Relaxed structures: AgTa on amorphous ZrO2

The learned potential PET-MAD made the oxide and the electrode by melting and quenching. DFT then relaxed the atoms toward forces of 0.1 eV/Å.

A periodic stack of oxide and electrode (Ag35O84Ta34Zr42), relaxed in r2SCAN:
195
Lattice="10.5 0 0 0 10.5 0 0 0 26.749" pbc="T T T"
Zr 1.745 2.232 0.102
Zr 1.711 7.926 0.099
Zr 9.434 0.091 0.283
O 0.125 9.005 0.345
Zr 7.256 2.717 0.533
Zr 9.518 5.398 0.526
O 3.089 3.832 0.591
O 0.749 6.297 0.931
O 3.426 6.335 0.924
O 5.565 9.428 1.04
O 3.033 0.948 1.115
O 0.55 3.702 1.228
O 6.033 6.851 1.254
O 0.44 1.121 1.538
O 5.729 4.146 1.52
O 2.807 8.878 1.489
O 5.75 1.517 1.592
O 8.42 4.066 1.71
O 8.297 9.213 1.74
O 8.312 1.308 1.821
Zr 2.096 5.015 1.939
O 8.853 6.523 2.13
Zr 4.364 7.724 2.243
Zr 6.775 10.321 2.525
Zr 2.003 0.072 2.62
Zr 7.056 5.609 2.659
Zr 9.946 2.431 2.871
Zr 5.096 2.872 3.153
O 3.281 4.049 3.331
Zr 9.193 8.127 3.349
O 0.508 9.065 3.307
O 2.65 6.658 3.376
O 3.591 1.481 3.606
O 5.257 6.398 3.605
O 5.407 9.009 3.607
O 0.281 4.082 3.781
O 6.727 3.966 3.935
O 1.088 1.466 3.991
O 6.083 1.132 4.133
O 2.944 9.52 4.082
O 7.67 6.878 4.258
O 7.906 9.47 4.301
O 9.105 1.54 4.558
O 10.482 6.844 4.798
Zr 1.664 8.07 4.888
Zr 4.339 0.129 5.006
Zr 3.838 5.619 4.96
Zr 2.512 2.819 5.094
Zr 6.179 7.786 5.213
O 4.569 3.524 5.298
Zr 0.007 4.915 5.587
Zr 7.558 0.608 5.699
O 2.142 4.85 5.709
O 3.515 7.504 5.723
Zr 0.218 0.877 5.933
Zr 6.695 4.065 6.024
O 8.62 4.524 5.981
O 5.66 5.889 6.064
O 0.981 9.502 6.09
O 5.886 9.772 6.073
O 3.066 1.158 6.158
O 0.762 2.805 6.273
O 6.768 2.181 6.624
O 9.091 0.359 6.912
Ag 8.182 7.083 7.796
Ag 0.378 8.167 8.116
Ag 5.751 8.817 8.179
Ag 3.176 7.634 8.254
Ag 3.472 0.044 8.481
Ag 5.573 5.776 8.546
Ag 0.371 5.487 8.793
Ag 8.371 9.659 8.817
Ag 2.11 2.541 8.946
Ag 7.329 1.884 8.956
Ag 0.72 0.235 9.378
Ag 9.913 2.678 9.437
Ag 3.087 5.079 9.405
Ag 4.813 2.571 9.604
Ag 8.105 4.915 9.555
Ta 6.801 7.563 10.367
Ta 9.408 7.397 10.505
Ta 4.281 8.49 10.717
Ag 1.387 8.614 10.878
Ta 6.238 10.418 11.035
Ta 3.263 0.504 11.187
Ag 9.253 10.34 11.28
Ag 0.084 4.514 11.42
Ta 5.678 4.747 11.356
Ta 7.821 2.922 11.508
Ta 2.861 3.298 11.637
Ag 2.826 6.144 12.013
Ta 0.557 1.707 12.306
Ta 8.157 5.853 12.404
Ta 5.298 2.117 12.455
Ag 0.319 6.841 12.832
Ta 5.425 7.029 12.78
Ag 7.808 8.63 12.908
Ag 2.724 8.803 13.193
Ta 7.827 1.095 13.524
Ta 5.287 9.897 13.688
Ta 2.858 1.444 13.806
Ag 9.357 3.535 13.793
Ta 10.473 9.571 13.869
Ta 1.462 4.016 14.065
Ta 4.093 4.315 14.12
Ta 6.76 4.265 14.094
Ta 9.242 7.139 15.126
Ta 0.232 1.389 15.174
Ta 6.645 7.067 15.168
Ta 5.354 1.643 15.331
Ag 4.045 7.468 15.264
Ta 1.375 7.161 15.429
Ta 8.054 9.876 15.442
Ta 2.61 9.986 15.754
Ta 7.971 2.468 16.032
Ta 2.762 2.526 16.346
Ag 10.462 4.166 16.455
Ta 5.402 3.975 16.63
Ta 2.733 5.272 16.572
Ta 0.112 9.314 16.75
Ag 5.352 9.407 16.859
Ag 7.999 5.309 16.96
Ag 5.351 6.652 17.738
Ag 7.953 8.098 17.719
Ag 7.577 0.416 18.037
Ag 10.207 1.646 18.021
Ta 0.121 6.624 17.987
Ta 2.608 7.853 18.01
Ag 4.875 1.469 18.076
Ta 2.221 0.182 18.309
Ag 7.478 3.217 18.636
Ag 1.716 3.639 18.559
Ag 9.889 9.631 19.305
O 2.799 7.244 19.923
O 10.192 6.362 19.963
O 2.553 0.363 20.282
Zr 6.791 8.969 20.353
O 6.968 0.743 20.467
O 6.606 7.045 20.646
O 1.533 4.106 20.727
O 8.128 3.991 20.753
O 4.676 4.927 20.762
Zr 1.544 2.002 20.983
O 10.018 2.363 21.003
O 4.974 9.61 21.024
Zr 2.985 8.95 21.088
Zr 10.034 4.616 21.235
Zr 6.54 5.171 21.336
Zr 2.959 5.61 21.305
Zr 8.139 1.87 21.723
O 3.442 2.329 21.734
Zr 10.025 7.736 21.681
O 8.331 8.929 21.681
O 0.986 9.146 21.719
Zr 5.14 1.097 21.766
O 6.233 2.851 21.953
O 0.931 6.279 22.309
O 3.619 7.281 22.44
O 8.811 6.076 22.461
O 6.892 0.47 22.95
O 0.022 3.917 23.046
O 1.385 1.526 23.092
O 2.775 4.615 23.136
O 3.095 9.75 23.056
O 9.491 0.688 23.235
O 6.403 5.095 23.342
O 8.203 2.924 23.619
O 4.804 1.628 23.684
O 10.04 8.601 23.748
Zr 8.14 9.608 23.719
Zr 3.064 2.68 23.797
Zr 1.095 10.033 23.754
Zr 6.221 3.073 24.141
Zr 1.141 5.332 24.122
O 7.209 7.824 24.218
Zr 3.758 8.089 24.303
Zr 10.028 2.354 24.368
Zr 7.952 5.929 24.384
O 4.456 3.904 24.982
O 1.359 3.369 25.122
O 2.304 6.682 25.14
O 9.828 5.248 25.224
O 2.219 9.134 25.271
O 5.056 9.435 25.287
O 0.43 0.759 25.54
O 3.135 1.476 25.509
O 5.102 6.849 25.523
O 6.165 1.753 25.844
O 6.95 4.333 25.835
O 7.97 9.819 25.814
O 8.968 2.2 26.211
O 8.114 6.71 26.347
Zr 6.609 8.148 26.33
Zr 4.667 0.545 26.477
Zr 4.767 5.072 26.559

A periodic stack of oxide and electrode (Ag35O84Ta34Zr42), relaxed in r2SCAN:
195
Lattice="10.5 0 0 0 10.5 0 0 0 27.0874" pbc="T T T"
Zr 7 7.954 0.176
Zr 8.266 1.3 0.416
Zr 4.405 10.015 0.456
Zr 4.026 2.903 0.593
O 0.576 4.822 0.66
O 7.447 9.955 0.878
O 7.651 3.261 0.979
O 2.152 2.158 1.195
O 6.269 6.171 1.191
Zr 10.189 6.438 1.189
O 10.035 2.254 1.338
O 5.242 8.444 1.396
O 2.59 9.814 1.407
O 8.461 7.774 1.743
O 4.973 1.12 1.778
O 2.705 7.066 1.782
O 4.41 4.346 1.938
O 0.182 10.116 1.946
Zr 4.56 6.72 2.357
O 9.045 5.201 2.505
O 8.077 1.145 2.603
Zr 8.737 9.542 2.574
Zr 1.178 1.408 2.76
Zr 8.581 3.199 2.843
Zr 1.946 8.487 3.03
O 0.192 7.264 3.128
Zr 6.036 0.792 3.593
O 6.98 9.523 3.726
O 2.866 2.443 3.84
O 10.409 2.66 3.802
O 6.502 2.903 3.784
O 3.879 8.214 3.775
Zr 4.391 3.93 3.916
O 2.995 5.368 4.115
O 5.588 5.76 4.06
O 1.764 10.378 4.069
Zr 9.309 6.165 4.274
O 9.537 9.624 4.505
O 8.556 4.157 4.774
O 4.461 0.291 4.867
O 7.972 7.257 5.271
O 1.758 8.119 5.376
O 7.092 0.935 5.52
O 0.205 5.463 5.505
Zr 3.069 1.726 5.743
O 4.759 2.956 5.716
Zr 3.854 8.942 5.699
Zr 7.773 9.518 5.727
Zr 10.447 3.281 5.763
O 0.868 1.437 5.939
Zr 7.078 3.053 5.915
Zr 2.229 5.756 5.855
Zr 6.069 6.496 5.856
Zr 0.592 9.889 5.919
O 5.877 8.611 6.13
O 2.043 3.759 6.246
O 4.041 6.738 6.215
O 6.625 4.834 6.739
O 8.885 2.662 6.8
O 2.681 10.369 6.764
O 9.354 9.64 6.993
Ag 1.806 7.723 8.124
Ag 5.326 8.971 8.502
Ag 10.092 1.151 8.615
Ag 6.947 0.811 8.66
Ag 4.341 6.115 8.696
Ag 2.756 2.934 8.797
Ag 0.021 3.962 8.829
Ta 2.581 0.075 8.863
Ag 8.294 8.679 8.974
Ag 7.827 5.575 9.121
Ag 10.321 6.722 9.657
Ag 5.33 3.776 9.932
Ag 8.058 2.977 10
Ta 0.442 9.409 10.221
Ag 2.047 5.257 10.276
Ta 3.309 8.199 10.297
Ta 4.694 0.792 10.363
Ta 6.11 6.995 10.835
Ag 8.624 0.558 10.999
Ta 0.647 2.074 11.131
Ta 6.49 9.443 11.053
Ta 9.775 4.624 11.458
Ta 3.269 2.811 11.656
Ta 8.738 8.018 11.802
Ta 2.402 10.448 11.81
Ta 6.95 4.825 12.107
Ta 4.056 5.818 12.1
Ta 6.356 2.262 12.315
Ta 1.382 7.614 12.429
Ta 4.384 8.622 12.783
Ta 10.396 10.353 12.907
Ta 1.593 4.576 13.099
Ta 9.189 2.557 13.183
Ta 4.407 0.843 13.548
Ta 7.38 10.171 13.548
Ag 9.232 5.762 13.721
Ta 6.607 7.226 13.749
Ta 1.704 1.954 14.083
Ta 4.487 3.71 14.14
Ta 9.444 8.402 14.449
Ta 3.383 6.727 14.556
Ta 2.164 9.586 14.553
Ag 7.299 4.219 14.868
Ag 0.828 6.549 15.246
Ta 6.449 1.539 15.302
Ta 9.535 0.817 15.362
Ag 10.324 3.797 15.519
Ta 4.987 9.358 15.489
Ta 2.634 4.234 16.055
Ta 3.587 1.603 16.22
Ag 5.544 6.349 16.225
Ta 7.579 9.314 16.182
Ag 8.425 6.397 16.423
Ag 1.219 0.308 17.049
Ag 5.506 3.666 16.97
Ag 2.661 8.056 17.022
Ag 8.31 2.801 17.169
Ag 10.36 8.453 17.242
Ta 1.181 2.931 17.819
Ag 0.847 5.806 17.818
Ag 6.059 0.633 17.937
Ag 9.005 0.322 18.217
Ag 5.287 8.239 18.2
Ag 3.664 5.543 18.31
Ag 3.433 10.32 18.537
Ag 8.003 8.133 18.677
Ag 9.029 4.804 18.8
Ag 6.464 5.643 18.766
Ag 3.944 2.532 18.876
O 1.204 2.989 19.917
O 2.656 6.094 20.323
O 5.466 3.217 20.613
O 4.032 9.066 20.588
O 8.704 1.743 20.733
Zr 1.072 4.917 20.802
O 10.119 6.182 20.808
O 7.893 8.239 20.938
O 10.359 10.202 21.099
Zr 8.148 10.166 21.169
O 6.335 0.538 21.292
Zr 0.133 1.829 21.256
Zr 3.812 7.232 21.422
Zr 7.195 2.999 21.534
O 3.348 1.658 21.7
Zr 4.478 0.01 21.912
Zr 4.051 3.555 22.061
O 10.286 3.605 22.126
O 4.923 5.673 22.084
Zr 8.667 6.713 22.052
O 7.759 4.826 22.258
O 2.312 4.629 22.516
O 2.232 7.808 22.573
Zr 0.807 9.412 22.718
O 9.922 8.021 23.009
O 5.778 3.424 23.127
O 4.786 8.569 23.139
O 0.285 1.053 23.207
O 8.13 10.091 23.242
O 7.034 7.318 23.314
O 8.051 2.231 23.408
O 2.703 10.107 23.378
O 5.23 0.604 23.854
Zr 6.106 5.662 23.874
Zr 9.27 3.875 24.005
O 9.351 5.882 23.978
O 3.54 2.982 24.108
Zr 6.543 9.154 24.258
O 4.062 6.192 24.506
Zr 3.155 8.046 24.475
Zr 2.419 4.863 24.645
Zr 9.319 0.647 24.653
Zr 3.034 1.108 24.697
Zr 6.089 2.297 24.831
O 0.329 9.439 24.784
O 0.625 4.046 24.913
O 7.377 4.229 24.94
O 1.565 6.786 24.932
Zr 9.909 7.466 25.118
O 8.155 8.547 25.499
O 7.328 0.942 25.648
O 9.419 2.501 25.724
O 6.32 6.473 25.756
O 1.47 1.228 25.893
O 5.556 9.084 25.999
O 2.928 9.459 25.977
O 4.377 1.273 26.263
O 5.515 3.557 26.402
O 2.741 3.865 26.436
O 9.675 0.151 26.638
O 8.79 6.187 26.742
Zr 0.728 3.075 26.848
Zr 7.08 4.905 26.931
O 0.317 7.973 27.03
Zr 1.031 9.864 26.967

A periodic stack of oxide and electrode (Ag35O84Ta34Zr42), relaxed in r2SCAN:
195
Lattice="10.5 0 0 0 10.5 0 0 0 26.9116" pbc="T T T"
O 4.46 10.111 0.028
Zr 7.956 2.212 0.127
Zr 2.176 5.364 0.065
Zr 6.278 6.097 0.119
O 0.71 0.702 0.424
O 4.254 6.399 0.647
O 6.032 1.504 0.742
Zr 2.188 2.118 0.658
O 8.417 0.375 0.91
O 6.53 4.195 0.983
O 2.065 7.215 1.209
O 6.496 8.751 1.2
O 8.022 6.418 1.291
O 2.606 4.024 1.736
Zr 5.01 3.18 1.836
O 9.325 8.734 1.751
O 3.587 1.197 1.962
O 0.294 5.456 1.997
Zr 5.421 10.452 2.023
Zr 10.021 0.365 2.146
O 8.614 2.532 2.109
Zr 8.883 4.651 2.066
O 3.903 8.929 2.306
Zr 0.413 7.513 2.523
O 1.069 1.832 2.595
O 5.838 6.587 2.773
Zr 3.789 7.015 2.788
O 1.027 9.602 2.805
Zr 7.474 7.847 2.85
O 5.822 1.855 3.195
O 6.754 9.76 3.433
Zr 1.42 3.781 3.523
Zr 2.443 0.451 3.598
O 4.737 4.153 3.621
O 7.526 4.46 3.737
O 9.949 3.773 3.778
O 9.275 7.08 3.812
O 1.927 7.235 3.823
O 9.28 0.6 4.028
Zr 8.294 2.513 4.265
O 2.803 2.371 4.354
O 4.209 0.152 4.628
Zr 6.005 5.547 4.745
O 4.188 6.597 4.785
O 6.972 7.655 4.862
Zr 4.793 2.392 4.998
O 1.918 4.764 5.109
O 1.539 0.096 5.475
O 6.842 1.391 5.493
Zr 6.766 9.869 5.453
Zr 2.268 6.672 5.807
O 9.487 2.236 5.899
Zr 8.807 7.158 5.878
Zr 10.12 0.388 6.027
O 5.697 3.925 6.04
O 0.258 6.972 6.145
O 8.709 9.295 6.075
O 7.435 5.734 6.418
Zr 3.438 10.146 6.614
O 5.367 9.419 6.721
O 2.763 8.316 6.795
O 4.1 1.701 6.893
Ag 1.946 3.902 7.19
Ag 9.614 3.585 7.748
Ta 6.336 4.568 7.926
Ag 7.38 1.884 8.227
Ag 0.287 6.166 8.334
Ag 5.595 7.336 8.442
Ag 0.943 1.467 8.601
Ta 3.765 2.186 8.807
Ag 5.609 10.235 8.898
Ag 9.198 10.475 8.922
Ta 3.892 4.87 9.05
Ag 2.827 7.418 9.218
Ag 2.733 10.106 9.466
Ta 8.282 5.131 9.694
Ag 0.332 8.523 9.781
Ta 1.348 4.033 9.856
Ag 7.945 8.037 10.065
Ta 9.488 2.657 10.438
Ta 6.311 3.061 10.495
Ta 5.781 5.782 10.788
Ag 7.401 0.318 10.939
Ag 5.129 8.598 11.083
Ta 10.159 6.059 11.212
Ta 4.453 0.824 11.285
Ta 3.631 3.449 11.561
Ta 1.607 1.188 11.699
Ta 2.851 6.039 11.685
Ta 2.14 8.774 11.976
Ag 9.606 9.196 12.245
Ta 0.819 3.827 12.533
Ta 8.137 4.242 12.482
Ta 7.552 6.91 12.73
Ta 9.205 1.535 12.833
Ta 6.126 1.827 13.185
Ta 5.401 4.549 13.405
Ta 0.577 6.996 13.42
Ta 4.811 7.222 13.415
Ta 6.876 9.61 13.409
Ta 4.043 10.04 13.655
Ta 3.197 2.068 13.985
Ta 1.129 10.352 14.119
Ta 2.598 4.892 14.29
Ag 9.694 5.098 14.791
Ta 7.845 2.89 14.914
Ta 2.527 7.954 14.875
Ag 0.364 2.536 14.991
Ag 8.849 7.968 15.007
Ag 8.951 0.163 15.293
Ta 6.946 5.714 15.253
Ta 5.478 8.422 15.741
Ta 5.859 0.566 15.795
Ag 5.074 3.261 15.867
Ta 4.259 5.955 15.956
Ta 3.158 10.417 16.226
Ag 1.165 6.01 16.58
Ag 0.448 8.888 16.686
Ag 2.383 3.352 16.751
Ag 0.621 1.15 17.361
Ag 10.044 3.849 17.438
Ag 8.926 6.477 17.395
Ag 8.264 1.598 17.501
Ag 7.811 9.193 17.535
Ag 7.158 4.155 17.63
Ag 3.127 7.776 17.773
Ag 6.101 6.856 18.035
Ag 4.186 1.738 18.105
Ag 5.084 9.562 18.323
Ag 0.617 7.302 18.944
Ag 2.26 10.124 18.973
Zr 6.502 1.099 19.894
O 7.662 2.74 20.027
O 8.086 10.436 20.019
O 5.438 6.191 20.22
O 2.802 4.532 20.459
O 4.965 2.382 20.731
Zr 4.667 4.444 20.817
O 1.254 6.773 21.032
Zr 5.555 8.043 20.989
O 0.39 9.873 20.97
O 7.673 7.871 21.094
O 0.194 2.866 21.179
O 5.516 10.22 21.155
Zr 1.062 4.79 21.446
O 9.461 5.125 21.425
Zr 8.944 9.553 21.553
Zr 8.636 3.164 21.667
O 2.763 10.457 21.776
Zr 1.752 8.511 21.936
O 3.78 7.826 22
Zr 0.984 1.157 22.125
O 7.037 4.692 22.158
Zr 4.356 1.092 22.325
O 9.276 1.059 22.393
O 2.671 2.402 22.427
Zr 8.26 6.412 22.409
O 9.854 7.87 22.635
O 6.756 2.018 22.658
O 4.463 4.806 22.808
O 6.049 7.312 23.039
O 7.67 9.66 23.241
O 1.086 4.508 23.47
O 0.891 9.796 23.532
Zr 3.904 6.566 23.733
O 1.971 7.278 23.657
O 8.6 3.436 23.841
Zr 6.22 3.822 23.844
Zr 7.948 1.069 24.034
O 0.797 1.94 24.045
O 4.904 10.496 24.039
O 4.511 2.557 24.11
O 9.169 6.088 24.286
Zr 2.519 3.181 24.363
Zr 6.138 8.852 24.418
Zr 0.187 7.636 24.584
Zr 9.996 4.356 25.053
O 3.121 5.18 25.187
O 6.082 5.221 25.249
O 4.407 7.856 25.212
Zr 0.694 0.284 25.319
O 6.728 2.374 25.329
O 2.644 1.28 25.63
O 9.269 1.424 25.566
O 9.711 9.124 25.577
O 6.989 10.343 25.638
Zr 4.923 1.267 25.798
O 7.114 7.658 25.795
O 1.765 8.932 25.908
O 0.569 6.1 25.956
O 1.286 3.564 26.233
O 4.037 2.909 26.855
O 9.038 4.016 26.854
Zr 3.354 8.482 26.884
Zr 8.156 9.076 26.879

A periodic stack of oxide and electrode (Ag35O84Ta34Zr42), relaxed in r2SCAN:
195
Lattice="10.5 0 0 0 10.5 0 0 0 27.1685" pbc="T T T"
O 4.425 2.014 0.046
Zr 8.63 8.451 0.326
Zr 6.779 5.15 0.438
Zr 3.624 6.878 0.358
O 2.47 0.049 0.491
Zr 9.737 3.591 0.598
O 4.713 8.638 0.679
O 8.378 1.803 0.8
O 0.97 2.284 0.787
O 0.578 4.886 1.044
O 1.884 7.744 0.956
Zr 6.296 1.77 1.232
O 7.195 7.246 1.21
O 10.415 9.995 1.192
O 5.005 5.747 1.327
O 9.723 7.386 1.617
O 3.01 3.539 1.716
O 6.117 3.668 1.853
O 8.342 4.876 1.923
O 7.798 9.677 1.897
O 5.076 0.434 2.132
Zr 1.846 9.446 2.142
Zr 0.942 6.336 2.37
Zr 5.877 8.924 2.42
Zr 9.266 0.706 2.522
O 9.782 2.763 2.714
O 3.136 6.389 2.686
Zr 1.484 2.698 2.945
Zr 4.25 4.557 2.911
Zr 8.295 6.813 3.116
O 7.336 1.6 3.202
O 1.086 0.603 3.25
O 3.784 9.111 3.335
Zr 7.685 3.66 3.486
O 1.486 4.603 3.59
O 1.405 8.165 3.605
O 6.242 7.394 3.702
O 3.532 2.447 3.912
O 10.137 6.326 3.907
O 5.765 3.992 4.199
Zr 4.29 0.571 4.295
O 6.139 9.92 4.387
O 9.295 0.424 4.527
O 7.936 5.352 4.6
Zr 3.193 7.349 4.554
O 8.549 8.151 4.656
O 3.672 5.171 4.885
O 1.03 2.56 5.083
Zr 7.463 0.957 5.34
O 8.056 2.938 5.418
O 2.766 0.039 5.476
Zr 0.766 0.462 5.493
Zr 1.526 4.511 5.625
O 5.443 1.637 5.677
O 1.687 6.677 5.703
Zr 6.731 8.155 5.724
Zr 10.15 7.331 5.769
Zr 4.763 3.587 5.899
O 4.672 7.696 6.026
O 0.218 9.166 6.229
O 10.223 5.083 6.391
Zr 8.191 4.638 6.581
O 7.192 9.93 6.659
O 6.151 4.588 6.841
O 8.108 6.818 6.843
O 2.938 3.857 7.008
Ag 9.634 1.695 7.825
Ag 3.397 9.784 7.805
Ta 4.721 7.191 8.033
Ag 1.942 1.603 8.4
Ag 10.148 8.49 8.627
Ta 7.318 9.941 8.619
Ag 0.275 5.712 8.656
Ta 3.1 4.755 8.83
Ta 7.413 7.288 8.782
Ag 5.979 4.355 9.113
Ag 4.798 1.304 9.288
Ta 2.404 7.426 9.429
Ag 7.512 2.037 9.54
Ag 8.685 4.489 9.91
Ag 10.333 0.266 10.07
Ta 5.111 9.021 10.098
Ag 0.525 3.128 10.165
Ag 2.486 10.243 10.416
Ta 4.684 6.229 10.681
Ta 3.798 3.276 11.085
Ta 10.384 7.166 11.108
Ta 8.16 9.256 11.138
Ta 1.807 5.254 11.332
Ag 7.403 6.375 11.33
Ta 6.242 0.812 11.94
Ta 6.536 3.771 11.896
Ta 9.016 1.791 11.972
Ta 2.788 7.861 12.171
Ag 1.572 1.737 12.264
Ta 0.357 9.441 12.758
Ta 9.275 4.668 12.929
Ta 5.904 8.348 12.858
Ta 3.704 10.34 12.925
Ta 3.921 5.337 13.114
Ta 8.69 7.465 13.381
Ta 4.658 2.599 13.653
Ta 0.842 6.658 13.77
Ta 8.124 10.194 13.777
Ag 1.456 3.864 13.97
Ta 7.564 2.516 14.11
Ta 6.487 5.589 14.161
Ag 10.396 1.247 14.425
Ta 5.575 0.142 14.878
Ta 4.226 7.571 14.852
Ta 2.136 9.206 14.972
Ta 2.663 1.323 15.056
Ta 9.007 5.847 15.618
Ta 9.881 8.787 15.567
Ag 3.582 4.527 15.707
Ta 7.116 8.249 15.709
Ag 10.082 3.312 16.098
Ta 8.158 0.668 16.281
Ag 1.55 6.648 16.448
Ag 7.252 3.6 16.568
Ag 4.946 2.228 16.709
Ag 5.745 5.938 16.898
Ag 0.492 0.683 17.125
Ag 2.207 2.909 17.583
Ag 4.084 8.117 17.618
Ag 3.253 0.258 17.713
Ag 5.994 10.265 17.819
Ag 9.475 7.411 17.988
Ag 1.363 8.812 18.213
Ag 0.364 4.938 18.258
Ag 3.269 5.414 18.311
Ag 9.026 2.271 18.518
Ag 8.062 5.192 18.515
Ag 6.813 7.794 18.656
Ag 8.809 9.987 18.711
O 4.174 8.779 20.474
O 0.402 4.042 20.557
O 1.84 6.973 20.632
O 10.354 9.299 20.625
O 2.887 2.043 20.722
O 7.639 4.798 20.761
Zr 3.314 0.1 20.893
O 3.97 5.128 20.907
Zr 2.349 3.853 21.004
O 5.797 7.006 21.091
O 7.642 10.261 21.447
Zr 6.078 8.969 21.538
O 8.447 2.223 21.568
Zr 9.273 4.157 21.643
Zr 3.596 7.118 21.565
Zr 9.63 0.249 21.834
O 5.139 0.396 21.757
Zr 5.976 5.135 21.76
Zr 0.418 7.72 21.807
O 2.229 9.627 22.247
Zr 6.79 1.502 22.482
O 5.741 3.283 22.514
O 9.774 6.16 22.515
O 0.414 1.603 22.639
O 2.043 4.051 22.991
O 4.594 8.355 23.065
O 10.045 9.115 23.103
O 2.055 7.142 23.25
O 7.142 8.248 23.19
O 4.506 5.748 23.389
O 9.316 3.765 23.656
O 7.008 5.501 23.704
O 8.291 0.539 23.817
Zr 0.666 2.875 24.107
Zr 2.719 9.025 24.169
O 6.413 1.973 24.439
Zr 8.548 9.03 24.441
Zr 5.795 7.256 24.49
Zr 2.745 5.521 24.568
Zr 5.752 3.919 24.668
Zr 9.396 5.632 24.688
O 3.829 3.732 25.042
O 0.746 4.92 25.008
O 4.09 10.187 25.004
O 1.24 9.703 25.295
O 3.62 7.401 25.419
O 1.84 1.955 25.506
O 9.485 7.514 25.497
Zr 7.887 1.469 25.764
O 7.038 8.268 25.779
O 9.84 2.272 25.861
O 5.726 5.709 25.938
O 9.038 10.169 26.183
O 6.764 3.283 26.495
O 8.696 4.973 26.468
Zr 0.614 0.532 26.595
O 2.796 5.243 26.656
O 6.433 0.437 26.809
Zr 2.824 3.144 26.902
Zr 4.384 10.468 26.874
